Relaxed crystal structures

HfAuAl (F-43m), relaxed in r2SCAN:
{"group": "F-43m", "cell": {"a": 6.25}, "sites": [["Hf", "4a", 0, 0, 0], ["Al", "4b", 0.5, 0.5, 0.5], ["Au", "4c", 0.25, 0.25, 0.25]]}

TaPtAl (F-43m), relaxed in r2SCAN:
{"group": "F-43m", "cell": {"a": 6.035}, "sites": [["Ta", "4a", 0, 0, 0], ["Al", "4b", 0.5, 0.5, 0.5], ["Pt", "4c", 0.25, 0.25, 0.25]]}

NbPtAl (F-43m), relaxed in r2SCAN:
{"group": "F-43m", "cell": {"a": 6.045}, "sites": [["Nb", "4a", 0, 0, 0], ["Al", "4b", 0.5, 0.5, 0.5], ["Pt", "4c", 0.25, 0.25, 0.25]]}

NbPtAl (P63/mmc), relaxed in r2SCAN:
{"group": "P6_3/mmc", "cell": {"a": 4.478, "c": 5.457}, "sites": [["Nb", "2a", 0, 0, 0], ["Pt", "2c", "1/3", "2/3", 0.25], ["Al", "2d", "1/3", "2/3", 0.75]]}

TiPtAl (Pnma), relaxed in r2SCAN:
{"group": "Pnma", "cell": {"a": 6.255, "b": 4.138, "c": 7.404}, "sites": [["Ti", "4c", 0.0131, 0.25, 0.6886], ["Al", "4c", 0.1543, 0.25, 0.0715], ["Pt", "4c", 0.7486, 0.25, 0.1005]]}

NbPtAl (Imma), relaxed in r2SCAN:
{"group": "Imma", "cell": {"a": 5.237, "b": 5.12, "c": 7.042}, "sites": [["Nb", "4e", 0, 0.25, 0.6268], ["Pt", "4c", 0.25, 0.25, 0.25], ["Al", "4a", 0, 0, 0]]}

PaPtAl (F-43m), relaxed in r2SCAN:
{"group": "F-43m", "cell": {"a": 6.5}, "sites": [["Pa", "4a", 0, 0, 0], ["Al", "4b", 0.5, 0.5, 0.5], ["Pt", "4c", 0.25, 0.25, 0.25]]}

WIrAl (F-43m), relaxed in r2SCAN:
{"group": "F-43m", "cell": {"a": 5.91}, "sites": [["W", "4a", 0, 0, 0], ["Al", "4b", 0.5, 0.5, 0.5], ["Ir", "4c", 0.25, 0.25, 0.25]]}

NbPtAl (P-62m), relaxed in r2SCAN:
{"group": "P-62m", "cell": {"a": 6.586, "c": 3.946}, "sites": [["Nb", "3f", 0.4098, 0, 0], ["Pt", "1a", 0, 0, 0], ["Pt", "2d", "1/3", "2/3", 0.5], ["Al", "3g", 0.745, 0, 0.5]]}

NbPtAl (Cmcm), relaxed in r2SCAN:
{"group": "Cmcm", "cell": {"a": 5.234, "b": 8.769, "c": 8.213}, "sites": [["Nb", "8f", 0, 0.3316, 0.063], ["Al", "4a", 0, 0, 0], ["Al", "4c", 0, 0.8219, 0.25], ["Pt", "8g", 0.2473, 0.5813, 0.25]]}

NbPtAl (Cmcm), relaxed in r2SCAN:
{"group": "Cmcm", "cell": {"a": 5.102, "b": 8.905, "c": 8.299}, "sites": [["Nb", "8f", 0, 0.3269, 0.066], ["Pt", "4a", 0, 0, 0], ["Pt", "4c", 0, 0.8079, 0.25], ["Al", "8g", 0.247, 0.5721, 0.25]]}
